Relaxed surfaces of MgBeSn2P4 (I-4)

Miller indices refer to the conventional cell with roughly a = 5.6 Å, c = 11.4 Å. A slab's termination, or an adsorbate's site, needn't be the most stable one. Unless it was free, the lattice is the bulk crystal's, which may come from another functional.

A (100) slab with H2O added as an adsorbate (3 Be, 2 H, 3 Mg, 1 O, 12 P and 6 Sn atoms), relaxed in r2SCAN with the first 14 atoms held:
27
Lattice="5.6114 0 0 0 11.3409 0 0 0 23.0181" pbc="T T F"
P 3.793 3.312 5.859
P 2.21 1.816 5.998
Sn 0.105 2.649 7.536
Mg 3.21 5.172 7.459
Sn 3.326 11.196 7.482
Be 5.174 9.167 8.033
P 4.283 7.29 8.587
P 1.376 9.916 8.672
P 1.487 4.294 8.986
P 4.076 1.571 9.175
Mg 0 0.03 10.259
Be 2.806 2.987 10.259
Sn 0 5.854 10.259
Sn 2.806 8.525 10.259
P 1.589 1.543 11.424
P 4.157 4.301 11.519
P 4.2 9.925 11.812
P 1.331 7.23 11.906
Be 0.012 8.721 12.714
Sn 0.101 2.845 13.009
Mg 2.501 5.241 13.079
Sn 2.544 0.121 13.303
H 1.14 9.794 14.221
O 0.357 9.121 14.257
P 3.734 2.084 14.551
P 2.03 3.455 14.748
H 5.254 9.609 14.691

A (100) slab with H2O added as an adsorbate (3 Be, 2 H, 3 Mg, 1 O, 12 P and 6 Sn atoms), relaxed in r2SCAN with the first 14 atoms held:
27
Lattice="5.6114 0 0 0 11.3409 0 0 0 23.0181" pbc="T T F"
P 3.793 3.312 5.859
P 2.21 1.816 5.998
Sn 0.105 2.649 7.536
Mg 3.21 5.172 7.459
Sn 3.326 11.196 7.482
Be 5.174 9.167 8.033
P 4.283 7.29 8.587
P 1.376 9.916 8.672
P 1.487 4.294 8.986
P 4.076 1.571 9.175
Mg 0 0.03 10.259
Be 2.806 2.987 10.259
Sn 0 5.854 10.259
Sn 2.806 8.525 10.259
P 1.527 1.591 11.337
P 4.084 4.331 11.521
P 1.304 7.32 11.911
P 4.221 9.888 11.908
Be 0.494 9.238 12.442
Sn 5.529 2.734 12.96
Sn 2.285 11.256 13.049
Mg 2.681 5.462 13.24
H 3.906 7.778 13.636
O 3.723 6.98 14.172
P 3.416 1.907 14.524
P 1.863 3.43 14.588
H 4.46 6.876 14.782

A (100) slab (3 Be, 3 Mg, 12 P and 6 Sn atoms), relaxed in r2SCAN with the first 14 atoms held:
24
Lattice="5.6114 0 0 0 11.3409 0 0 0 23.0181" pbc="T T F"
P 3.793 3.312 5.859
P 2.21 1.816 5.998
Sn 0.105 2.649 7.536
Mg 3.21 5.172 7.459
Sn 3.326 11.196 7.482
Be 5.174 9.167 8.033
P 4.283 7.29 8.587
P 1.376 9.916 8.672
P 1.487 4.294 8.986
P 4.076 1.571 9.175
Mg 0 0.03 10.259
Be 2.806 2.987 10.259
Sn 0 5.854 10.259
Sn 2.806 8.525 10.259
P 1.534 1.573 11.343
P 4.122 4.297 11.534
P 4.235 9.915 11.847
P 1.327 7.292 11.931
Be 0.441 9.174 12.488
Sn 5.504 2.648 12.983
Sn 2.282 11.194 13.029
Mg 2.397 5.174 13.061
P 3.396 1.809 14.52
P 1.817 3.31 14.658
